Relaxed structures from a DFT study of Mn at the coincidence interface of Ru(0001) with Ta-terminated WC-type TaN(0001)

They can include metastable forms and reference structures, such as a clean host or a free molecule. Learned potentials proposed many of the starting structures, and made any amorphous part.

A periodic cell (MnN39Ru95Ta52, net moment 2.5 μB), relaxed in r2SCAN with the first 42 atoms held:
187
Lattice="10.8172 0 0 -5.4086 9.368 0 -5.4086 3.1227 23.8692" pbc="T T T"
Ru -0.046 1.542 0.071
Ru 8.016 1.461 0.108
Ru 2.66 1.69 0.108
Ru -1.348 3.868 0.1
Ru 1.404 4 0.096
Ru -2.651 6.147 0.096
Ru -0.004 6.244 0.089
Ru 5.537 6.213 0.108
Ru 2.725 6.268 0.1
Ru -4.056 8.632 0.071
Ru -1.39 8.596 0.1
Ru 1.235 8.585 0.096
Ru 4.089 8.559 0.071
Ru 5.303 1.584 0.248
Ru 6.787 3.802 0.248
Ru 4.124 3.978 0.248
N 0.848 2.87 20.222
N -6.237 6.509 20.219
N -3.352 7.193 20.222
N 2.492 8.669 20.222
N -5.413 9.367 20.196
N -2.526 10.082 20.219
N -7.475 11.509 20.219
N 3.747 3.616 20.254
N -4.156 4.309 20.254
N -1.231 5.017 20.259
N 1.672 5.795 20.259
N -0.453 7.92 20.259
N 0.396 10.807 20.254
Ta 5.404 3.121 21.706
Ta -2.441 3.787 21.707
Ta 0.52 4.522 21.709
Ta 3.342 5.363 21.707
Ta -4.619 5.99 21.709
Ta -1.757 6.651 21.709
Ta 1.225 7.559 21.709
Ta -6.657 8.221 21.673
Ta -3.798 8.862 21.673
Ta -0.914 9.583 21.707
Ta -8.734 10.367 21.709
Ta -5.783 11.017 21.673
Ta -2.886 11.743 21.709
Ru -0.006 4.679 2.222
Ru -1.361 7.029 2.222
Ru 1.353 7.026 2.226
Ru -5.416 9.367 2.242
Ru -1.382 2.307 2.259
Ru 6.75 2.299 2.32
Ru 1.318 2.351 2.26
Ru 4.017 2.369 2.322
Ru -2.696 4.664 2.273
Ru 2.711 4.703 2.269
Ru 5.447 4.701 2.321
Ru -4.041 7.048 2.267
Ru 4.098 7.024 2.254
Ru 2.712 9.337 2.262
Ru -2.727 9.408 2.251
Ru -0.029 9.367 2.269
Ru -0.003 6.246 4.346
Ru 8.11 1.544 4.377
Ru -0.014 1.562 4.366
Ru 2.683 1.571 4.385
Ru 5.393 1.559 4.41
Ru -1.357 3.893 4.367
Ru 1.342 3.908 4.363
Ru 4.056 3.914 4.411
Ru 6.765 3.895 4.412
Ru -2.703 6.249 4.365
Ru 2.706 6.249 4.361
Ru 5.423 6.258 4.382
Ru -4.056 8.595 4.369
Ru -1.364 8.592 4.365
Ru 1.343 8.576 4.356
Ru 4.06 8.58 4.387
Ru -1.37 2.328 6.542
Ru 1.331 2.341 6.541
Ru 4.047 2.34 6.548
Ru 6.765 2.341 6.549
Ru -2.713 4.698 6.527
Ru -0.02 4.676 6.502
Ru 2.691 4.676 6.527
Ru -4.057 7.044 6.546
Ru -1.355 7.046 6.505
Ru 1.366 7.018 6.508
Ru 4.069 7.026 6.521
Ru -5.414 9.368 6.516
Ru -2.71 9.383 6.539
Ru 0.008 9.368 6.528
Ru 2.711 9.362 6.515
Ru 5.405 4.696 6.551
Ru -1.4 3.894 8.62
Ru 1.306 3.889 8.623
Ru -0.002 6.245 8.573
Ru 2.732 6.215 8.62
Ru -2.696 6.289 8.626
Ru -1.338 8.63 8.624
Ru 1.388 8.556 8.621
Ru 8.114 1.522 8.672
Ru -0.032 1.552 8.661
Ru 2.678 1.582 8.671
Ru 5.415 1.562 8.664
Ru 4.048 3.894 8.666
Ru 6.752 3.913 8.666
Ru 5.435 6.267 8.682
Ru -4.056 8.615 8.662
Mn 4.083 8.56 8.691
Ru -0.125 4.728 10.675
Ru 1.374 6.896 10.669
Ru -1.252 7.108 10.679
Ru -1.432 2.348 10.809
Ru 1.245 2.39 10.818
Ru 4.098 2.351 10.822
Ru 6.731 2.375 10.817
Ru 2.657 4.597 10.766
Ru 5.396 4.636 10.814
Ru -2.757 4.76 10.771
Ru -3.962 7.095 10.818
Ru 2.729 9.248 10.842
Ru -2.656 9.436 10.816
Ru 0.097 9.373 10.763
Ru 4.085 6.923 10.877
Ru -5.406 9.37 10.869
Ta 2.521 2.367 13.072
Ta 5.409 3.119 13.094
Ta -2.434 3.788 13.073
Ta 0.528 4.526 13.077
Ta 3.342 5.357 13.076
Ta -4.622 5.996 13.076
Ta -1.759 6.641 13.079
Ta 1.214 7.557 13.076
Ta -6.652 8.226 13.089
Ta -3.797 8.863 13.091
Ta -0.91 9.571 13.071
Ta 2.084 10.355 13.068
Ta -5.78 11.019 13.09
N 3.75 3.613 14.533
N -4.155 4.308 14.532
N -1.225 5.018 14.527
N 1.67 5.796 14.526
N -0.454 7.91 14.528
N 0.396 10.804 14.531
N -2.063 2.14 14.558
N 0.853 2.867 14.558
N 4.578 6.51 14.564
N -3.356 7.191 14.557
N 2.491 8.667 14.559
N -5.411 9.367 14.58
N -2.524 10.075 14.56
Ta 2.497 2.404 15.955
Ta 5.406 3.119 15.955
Ta -2.493 3.831 15.952
Ta 0.422 4.565 15.95
Ta 3.33 5.292 15.954
Ta -4.577 5.996 15.956
Ta -1.669 6.713 15.951
Ta 1.237 7.449 15.95
Ta -6.663 8.169 15.962
Ta -3.75 8.88 15.961
Ta -0.847 9.602 15.952
Ta 2.07 10.325 15.954
Ta -5.822 11.047 15.96
N 0.837 2.889 17.391
N 3.744 3.607 17.393
N -4.159 4.315 17.393
N -1.245 5.037 17.392
N 1.661 5.771 17.392
N -6.242 6.482 17.391
N -3.328 7.193 17.391
N -0.426 7.921 17.392
N 2.481 8.648 17.39
N -5.412 9.366 17.388
N -2.499 10.088 17.39
N 0.405 10.805 17.392
N -7.494 11.527 17.39
Ta 5.405 3.12 18.833
Ta -2.493 3.834 18.828
Ta 0.421 4.567 18.832
Ta 3.327 5.292 18.828
Ta -4.576 5.997 18.826
Ta -1.668 6.714 18.832
Ta 1.236 7.449 18.832
Ta -6.664 8.168 18.814
Ta -3.749 8.881 18.815
Ta -0.845 9.603 18.828
Ta -8.748 10.327 18.826
Ta -5.824 11.049 18.814
Ta -2.912 11.775 18.826

A periodic cell (MnN39Ru95Ta52, net moment 2.5 μB), relaxed in r2SCAN with the first 42 atoms held:
187
Lattice="10.8172 0 0 -5.4086 9.368 0 -5.4086 3.1227 23.8692" pbc="T T T"
Ru -0.046 1.542 0.071
Ru 8.016 1.461 0.108
Ru 2.66 1.69 0.108
Ru -1.348 3.868 0.1
Ru 1.404 4 0.096
Ru -2.651 6.147 0.096
Ru -0.004 6.244 0.089
Ru 5.537 6.213 0.108
Ru 2.725 6.268 0.1
Ru -4.056 8.632 0.071
Ru -1.39 8.596 0.1
Ru 1.235 8.585 0.096
Ru 4.089 8.559 0.071
Ru 5.303 1.584 0.248
Ru 6.787 3.802 0.248
Ru 4.124 3.978 0.248
N 0.848 2.87 20.222
N -6.237 6.509 20.219
N -3.352 7.193 20.222
N 2.492 8.669 20.222
N -5.413 9.367 20.196
N -2.526 10.082 20.219
N -7.475 11.509 20.219
N 3.747 3.616 20.254
N -4.156 4.309 20.254
N -1.231 5.017 20.259
N 1.672 5.795 20.259
N -0.453 7.92 20.259
N 0.396 10.807 20.254
Ta 5.404 3.121 21.706
Ta -2.441 3.787 21.707
Ta 0.52 4.522 21.709
Ta 3.342 5.363 21.707
Ta -4.619 5.99 21.709
Ta -1.757 6.651 21.709
Ta 1.225 7.559 21.709
Ta -6.657 8.221 21.673
Ta -3.798 8.862 21.673
Ta -0.914 9.583 21.707
Ta -8.734 10.367 21.709
Ta -5.783 11.017 21.673
Ta -2.886 11.743 21.709
Ru -1.383 2.306 2.25
Ru -0.006 4.68 2.221
Ru -1.361 7.03 2.221
Ru 1.352 7.027 2.222
Ru -5.414 9.368 2.241
Ru 6.75 2.297 2.32
Ru 1.316 2.351 2.262
Ru 4.016 2.37 2.321
Ru -2.698 4.665 2.277
Ru 2.71 4.705 2.271
Ru 5.445 4.703 2.322
Ru -4.039 7.048 2.262
Ru 4.096 7.023 2.252
Ru 2.707 9.338 2.263
Ru -2.729 9.409 2.251
Ru -0.028 9.366 2.271
Ru -0.006 6.246 4.349
Ru 8.109 1.54 4.387
Ru -0.014 1.559 4.372
Ru 2.679 1.572 4.382
Ru 5.392 1.558 4.406
Ru -1.356 3.896 4.363
Ru 1.341 3.911 4.363
Ru 4.053 3.916 4.408
Ru 6.765 3.896 4.406
Ru -2.701 6.25 4.365
Ru 2.707 6.25 4.368
Ru 5.419 6.259 4.388
Ru -4.059 8.599 4.373
Ru -1.366 8.593 4.363
Ru 1.345 8.579 4.364
Ru 4.058 8.58 4.375
Ru -1.372 2.33 6.524
Ru 1.329 2.347 6.541
Ru 4.042 2.343 6.545
Ru 6.761 2.338 6.536
Ru -2.715 4.697 6.532
Ru -0.021 4.683 6.504
Ru 2.69 4.678 6.529
Ru 5.403 4.696 6.544
Ru -4.056 7.041 6.535
Ru -1.354 7.049 6.502
Ru 1.358 7.015 6.509
Ru 4.067 7.02 6.541
Ru -5.413 9.371 6.537
Ru -2.714 9.387 6.536
Ru 0.005 9.37 6.527
Ru 2.708 9.357 6.543
Ru -1.401 3.889 8.604
Ru 1.297 3.9 8.629
Ru -0.015 6.249 8.593
Ru 2.73 6.215 8.624
Ru -2.698 6.288 8.635
Ru -1.349 8.636 8.619
Ru 1.376 8.556 8.622
Ru 8.102 1.533 8.678
Ru -0.036 1.557 8.657
Ru 2.666 1.593 8.67
Ru 5.41 1.567 8.658
Ru 4.046 3.898 8.662
Ru 6.753 3.911 8.651
Ru 5.443 6.255 8.681
Ru -4.058 8.619 8.657
Ru 4.076 8.568 8.659
Ru -0.185 4.741 10.702
Mn -2.782 4.82 10.713
Ru 1.374 6.896 10.681
Ru -1.239 7.162 10.699
Ru -1.458 2.351 10.828
Ru 1.22 2.41 10.829
Ru 4.094 2.358 10.816
Ru 6.723 2.352 10.805
Ru 2.663 4.6 10.765
Ru 5.384 4.647 10.838
Ru 4.098 6.952 10.821
Ru -3.976 7.107 10.832
Ru 2.709 9.253 10.808
Ru -5.411 9.383 10.843
Ru 0.101 9.387 10.763
Ru -2.672 9.457 10.809
Ta 2.526 2.371 13.069
Ta 5.426 3.126 13.095
Ta -2.427 3.757 13.082
Ta 0.52 4.522 13.083
Ta 3.331 5.361 13.074
Ta -4.619 5.995 13.073
Ta -1.75 6.622 13.074
Ta 1.215 7.556 13.08
Ta -6.66 8.221 13.088
Ta -3.793 8.86 13.089
Ta -0.916 9.57 13.068
Ta 2.088 10.365 13.071
Ta -5.774 11.016 13.093
N 3.75 3.614 14.529
N -4.16 4.304 14.54
N -1.22 5.01 14.53
N 1.668 5.796 14.529
N -0.454 7.909 14.526
N 0.398 10.803 14.53
N -2.059 2.149 14.556
N 0.855 2.866 14.559
N 4.577 6.51 14.558
N -3.353 7.186 14.554
N 2.492 8.669 14.557
N -5.411 9.365 14.576
N -2.522 10.073 14.558
Ta 2.498 2.404 15.954
Ta 5.405 3.118 15.955
Ta -2.492 3.833 15.953
Ta 0.424 4.563 15.954
Ta 3.33 5.292 15.952
Ta -4.576 5.995 15.956
Ta -1.669 6.71 15.951
Ta 1.237 7.449 15.951
Ta -6.663 8.169 15.96
Ta -3.749 8.878 15.959
Ta -0.847 9.601 15.95
Ta 2.07 10.325 15.955
Ta -5.82 11.046 15.962
N 0.838 2.888 17.391
N 3.744 3.607 17.392
N -4.159 4.314 17.393
N -1.245 5.036 17.393
N 1.662 5.77 17.393
N -6.242 6.482 17.39
N -3.328 7.193 17.39
N -0.427 7.92 17.391
N 2.482 8.647 17.39
N -5.412 9.365 17.388
N -2.499 10.087 17.389
N 0.405 10.805 17.392
N -7.494 11.526 17.39
Ta 5.405 3.12 18.833
Ta -2.493 3.834 18.829
Ta 0.421 4.566 18.833
Ta 3.327 5.292 18.828
Ta -4.576 5.997 18.826
Ta -1.668 6.714 18.832
Ta 1.236 7.449 18.833
Ta -6.664 8.168 18.814
Ta -3.749 8.881 18.814
Ta -0.845 9.603 18.828
Ta -8.748 10.326 18.826
Ta -5.824 11.048 18.815
Ta -2.912 11.774 18.826

A periodic cell (MnN39Ru95Ta52, net moment 2.7 μB), relaxed in r2SCAN with the first 42 atoms held:
187
Lattice="10.8172 0 0 -5.4086 9.368 0 -5.4086 3.1227 23.8692" pbc="T T T"
Ru -0.046 1.542 0.071
Ru 8.016 1.461 0.108
Ru 2.66 1.69 0.108
Ru -1.348 3.868 0.1
Ru 1.404 4 0.096
Ru -2.651 6.147 0.096
Ru -0.004 6.244 0.089
Ru 5.537 6.213 0.108
Ru 2.725 6.268 0.1
Ru -4.056 8.632 0.071
Ru -1.39 8.596 0.1
Ru 1.235 8.585 0.096
Ru 4.089 8.559 0.071
Ru 5.303 1.584 0.248
Ru 6.787 3.802 0.248
Ru 4.124 3.978 0.248
N 0.848 2.87 20.222
N -6.237 6.509 20.219
N -3.352 7.193 20.222
N 2.492 8.669 20.222
N -5.413 9.367 20.196
N -2.526 10.082 20.219
N -7.475 11.509 20.219
N 3.747 3.616 20.254
N -4.156 4.309 20.254
N -1.231 5.017 20.259
N 1.672 5.795 20.259
N -0.453 7.92 20.259
N 0.396 10.807 20.254
Ta 5.404 3.121 21.706
Ta -2.441 3.787 21.707
Ta 0.52 4.522 21.709
Ta 3.342 5.363 21.707
Ta -4.619 5.99 21.709
Ta -1.757 6.651 21.709
Ta 1.225 7.559 21.709
Ta -6.657 8.221 21.673
Ta -3.798 8.862 21.673
Ta -0.914 9.583 21.707
Ta -8.734 10.367 21.709
Ta -5.783 11.017 21.673
Ta -2.886 11.743 21.709
Ru -0.007 4.679 2.22
Ru -1.362 7.03 2.221
Ru 1.352 7.027 2.22
Ru -5.414 9.367 2.237
Ru -1.383 2.306 2.25
Ru 6.748 2.298 2.322
Ru 1.317 2.351 2.262
Ru 4.016 2.371 2.322
Ru -2.697 4.664 2.269
Ru 2.709 4.704 2.27
Ru 5.444 4.702 2.321
Ru -4.041 7.049 2.262
Ru 4.094 7.022 2.259
Ru 2.707 9.337 2.262
Ru -2.728 9.409 2.252
Ru -0.029 9.367 2.271
Ru -0.008 6.246 4.344
Ru 8.108 1.543 4.382
Ru -0.016 1.561 4.369
Ru 2.68 1.571 4.384
Ru 5.391 1.558 4.41
Ru -1.359 3.895 4.364
Ru 1.338 3.909 4.362
Ru 4.053 3.916 4.415
Ru 6.763 3.895 4.407
Ru -2.702 6.249 4.361
Ru 2.704 6.25 4.365
Ru 5.419 6.259 4.383
Ru -4.058 8.6 4.376
Ru -1.367 8.593 4.368
Ru 1.344 8.579 4.364
Ru 4.057 8.582 4.372
Ru -1.373 2.334 6.535
Ru 1.328 2.343 6.539
Ru 6.758 2.34 6.547
Ru -2.717 4.699 6.526
Ru -0.025 4.678 6.506
Ru 2.689 4.674 6.522
Ru 5.401 4.691 6.538
Ru -4.053 7.046 6.532
Ru -1.358 7.047 6.507
Ru 1.357 7.021 6.5
Ru 4.062 7.022 6.538
Ru -5.41 9.372 6.525
Ru -2.714 9.386 6.541
Ru 0.007 9.369 6.531
Ru 2.701 9.357 6.533
Ru 4.044 2.343 6.553
Ru -1.406 3.896 8.623
Ru 1.3 3.893 8.621
Ru -0.009 6.247 8.575
Ru 2.725 6.208 8.614
Ru -2.706 6.293 8.625
Ru 5.433 6.261 8.646
Ru -1.343 8.633 8.624
Ru 1.384 8.555 8.635
Ru 4.079 8.573 8.637
Ru 8.099 1.528 8.663
Ru -0.035 1.553 8.655
Ru 2.67 1.588 8.668
Ru 5.412 1.563 8.667
Ru 4.044 3.906 8.677
Ru 6.745 3.915 8.661
Ru -4.064 8.619 8.669
Ru -0.133 4.726 10.68
Ru 1.371 6.892 10.684
Mn 4.098 6.941 10.747
Ru -1.265 7.115 10.675
Ru -1.444 2.339 10.811
Ru 1.226 2.397 10.822
Ru 4.096 2.361 10.821
Ru 6.723 2.377 10.824
Ru 2.639 4.577 10.785
Ru 5.401 4.646 10.83
Ru -2.774 4.768 10.764
Ru 2.725 9.238 10.828
Ru -5.409 9.378 10.843
Ru -2.667 9.448 10.817
Ru 0.097 9.368 10.77
Ru -3.95 7.109 10.852
Ta 2.522 2.361 13.073
Ta 5.401 3.118 13.098
Ta -2.429 3.789 13.07
Ta 0.529 4.529 13.08
Ta 3.345 5.374 13.072
Ta -4.618 5.98 13.077
Ta -1.748 6.636 13.081
Ta 1.225 7.562 13.078
Ta -6.656 8.22 13.098
Ta -3.796 8.854 13.094
Ta -0.911 9.574 13.074
Ta 2.09 10.366 13.071
Ta -5.775 11.019 13.09
N 3.747 3.613 14.531
N -4.153 4.304 14.534
N -1.222 5.016 14.531
N 1.67 5.798 14.529
N -0.45 7.911 14.529
N 0.398 10.804 14.533
N -2.059 2.142 14.559
N 0.854 2.866 14.557
N 4.583 6.506 14.569
N -3.348 7.187 14.561
N 2.498 8.673 14.555
N -5.411 9.363 14.573
N -2.524 10.072 14.562
Ta 2.498 2.404 15.955
Ta 5.406 3.119 15.956
Ta -2.49 3.83 15.953
Ta 0.424 4.565 15.951
Ta 3.33 5.292 15.954
Ta -4.574 5.995 15.958
Ta -1.667 6.712 15.953
Ta 1.239 7.449 15.952
Ta -6.661 8.166 15.961
Ta -3.749 8.878 15.962
Ta -0.845 9.602 15.953
Ta 2.072 10.327 15.954
Ta -5.821 11.046 15.96
N 0.837 2.888 17.391
N 3.744 3.608 17.393
N -4.158 4.314 17.393
N -1.244 5.037 17.393
N 1.662 5.77 17.392
N -6.242 6.482 17.392
N -3.327 7.192 17.392
N -0.425 7.921 17.393
N 2.484 8.647 17.39
N -5.412 9.365 17.388
N -2.498 10.088 17.391
N 0.406 10.805 17.393
N -7.493 11.526 17.39
Ta 5.406 3.12 18.833
Ta -2.492 3.834 18.829
Ta 0.421 4.566 18.833
Ta 3.327 5.292 18.829
Ta -4.576 5.996 18.827
Ta -1.667 6.714 18.833
Ta 1.236 7.449 18.833
Ta -6.663 8.168 18.815
Ta -3.749 8.881 18.815
Ta -0.845 9.603 18.829
Ta -8.747 10.326 18.826
Ta -5.823 11.048 18.814
Ta -2.912 11.774 18.826

A periodic cell (MnN39Ru95Ta52, net moment 2.4 μB), relaxed in r2SCAN with the first 42 atoms held:
187
Lattice="10.8172 0 0 -5.4086 9.368 0 -5.4086 3.1227 23.8692" pbc="T T T"
Ru -0.046 1.542 0.071
Ru 8.016 1.461 0.108
Ru 2.66 1.69 0.108
Ru -1.348 3.868 0.1
Ru 1.404 4 0.096
Ru -2.651 6.147 0.096
Ru -0.004 6.244 0.089
Ru 5.537 6.213 0.108
Ru 2.725 6.268 0.1
Ru -4.056 8.632 0.071
Ru -1.39 8.596 0.1
Ru 1.235 8.585 0.096
Ru 4.089 8.559 0.071
Ru 5.303 1.584 0.248
Ru 6.787 3.802 0.248
Ru 4.124 3.978 0.248
N 0.848 2.87 20.222
N -6.237 6.509 20.219
N -3.352 7.193 20.222
N 2.492 8.669 20.222
N -5.413 9.367 20.196
N -2.526 10.082 20.219
N -7.475 11.509 20.219
N 3.747 3.616 20.254
N -4.156 4.309 20.254
N -1.231 5.017 20.259
N 1.672 5.795 20.259
N -0.453 7.92 20.259
N 0.396 10.807 20.254
Ta 5.404 3.121 21.706
Ta -2.441 3.787 21.707
Ta 0.52 4.522 21.709
Ta 3.342 5.363 21.707
Ta -4.619 5.99 21.709
Ta -1.757 6.651 21.709
Ta 1.225 7.559 21.709
Ta -6.657 8.221 21.673
Ta -3.798 8.862 21.673
Ta -0.914 9.583 21.707
Ta -8.734 10.367 21.709
Ta -5.783 11.017 21.673
Ta -2.886 11.743 21.709
Ru -0.002 4.678 2.22
Ru -1.357 7.029 2.223
Ru 1.357 7.027 2.222
Ru -5.41 9.366 2.239
Ru -1.379 2.306 2.251
Ru 1.321 2.35 2.262
Ru 6.754 2.298 2.328
Ru 4.02 2.369 2.32
Ru -2.693 4.664 2.27
Ru 2.714 4.703 2.271
Ru 5.449 4.7 2.322
Ru -4.035 7.047 2.261
Ru 4.1 7.021 2.252
Ru 2.712 9.336 2.26
Ru -2.724 9.407 2.25
Ru -0.023 9.365 2.27
Ru 0.002 6.243 4.346
Ru 8.117 1.538 4.384
Ru -0.008 1.558 4.37
Ru 2.686 1.569 4.382
Ru 5.399 1.556 4.405
Ru -1.351 3.894 4.367
Ru 1.347 3.907 4.364
Ru 4.06 3.913 4.413
Ru 6.772 3.894 4.409
Ru -2.693 6.248 4.362
Ru 2.714 6.248 4.366
Ru 5.427 6.257 4.382
Ru -4.052 8.597 4.371
Ru -1.358 8.589 4.363
Ru 1.353 8.577 4.368
Ru 4.066 8.577 4.371
Ru -1.36 2.333 6.53
Ru 1.339 2.34 6.541
Ru 4.053 2.34 6.538
Ru 6.771 2.338 6.55
Ru -2.699 4.697 6.52
Ru -0.014 4.673 6.507
Ru 2.704 4.672 6.531
Ru 5.412 4.689 6.539
Ru -4.043 7.04 6.54
Ru -1.346 7.045 6.507
Ru 1.373 7.016 6.511
Ru 4.078 7.019 6.536
Ru 2.717 9.347 6.532
Ru -5.406 9.368 6.534
Ru -2.702 9.383 6.536
Ru 0.018 9.365 6.525
Ru 5.424 1.563 8.648
Ru -1.397 3.891 8.627
Ru 1.317 3.889 8.623
Ru 0.008 6.242 8.575
Ru 2.746 6.209 8.624
Ru -2.684 6.289 8.62
Ru -1.333 8.631 8.623
Ru 1.392 8.558 8.642
Ru 8.108 1.519 8.662
Ru -0.026 1.551 8.654
Ru 2.684 1.582 8.666
Ru 4.065 3.89 8.68
Ru 6.762 3.911 8.659
Ru 5.452 6.256 8.664
Ru -4.044 8.619 8.661
Ru 4.086 8.565 8.658
Ru -0.115 4.725 10.671
Ru 1.391 6.888 10.68
Ru -1.234 7.113 10.679
Ru -1.441 2.347 10.825
Ru 1.252 2.389 10.82
Ru 4.113 2.351 10.83
Mn 6.774 2.378 10.762
Ru 2.672 4.591 10.769
Ru 5.402 4.657 10.83
Ru -2.731 4.785 10.778
Ru 4.119 6.943 10.818
Ru -3.952 7.095 10.814
Ru 2.726 9.235 10.833
Ru -5.407 9.37 10.84
Ru -2.646 9.443 10.821
Ru 0.106 9.377 10.778
Ta 2.507 2.365 13.077
Ta 5.379 3.113 13.089
Ta -2.455 3.786 13.066
Ta 0.524 4.53 13.076
Ta 3.321 5.375 13.072
Ta -4.628 6.002 13.074
Ta -1.766 6.652 13.08
Ta 1.202 7.558 13.081
Ta -6.661 8.216 13.093
Ta -3.801 8.86 13.09
Ta -0.91 9.585 13.081
Ta 2.088 10.34 13.081
Ta -5.787 11.014 13.09
N 3.748 3.616 14.528
N -4.164 4.31 14.528
N -1.236 5.018 14.521
N 1.659 5.798 14.53
N -0.462 7.913 14.533
N 0.384 10.804 14.534
N -2.067 2.143 14.556
N 0.846 2.868 14.556
N 4.57 6.512 14.562
N -3.361 7.193 14.56
N 2.485 8.675 14.558
N -5.419 9.365 14.577
N -2.533 10.075 14.562
Ta -2.498 3.832 15.95
Ta 0.416 4.566 15.949
Ta 2.492 2.406 15.956
Ta 5.402 3.122 15.953
Ta 3.323 5.294 15.953
Ta -4.583 5.997 15.955
Ta -1.675 6.713 15.952
Ta 1.23 7.451 15.953
Ta -6.669 8.17 15.963
Ta -3.757 8.881 15.962
Ta -0.853 9.604 15.956
Ta 2.064 10.329 15.956
Ta -5.828 11.048 15.96
N 0.832 2.89 17.39
N 3.74 3.609 17.392
N -4.163 4.316 17.392
N -1.249 5.038 17.391
N 1.657 5.771 17.392
N -6.247 6.483 17.391
N -3.333 7.194 17.391
N -0.431 7.921 17.393
N 2.478 8.649 17.391
N -5.416 9.367 17.388
N -2.504 10.089 17.391
N 0.401 10.807 17.393
N -7.498 11.528 17.389
Ta 5.403 3.121 18.832
Ta -2.495 3.835 18.828
Ta 0.419 4.567 18.832
Ta 3.325 5.293 18.828
Ta -4.579 5.997 18.826
Ta -1.67 6.714 18.833
Ta 1.234 7.45 18.833
Ta -6.666 8.169 18.815
Ta -3.752 8.882 18.815
Ta -0.848 9.604 18.829
Ta -8.75 10.327 18.826
Ta -5.826 11.049 18.814
Ta -2.915 11.775 18.826
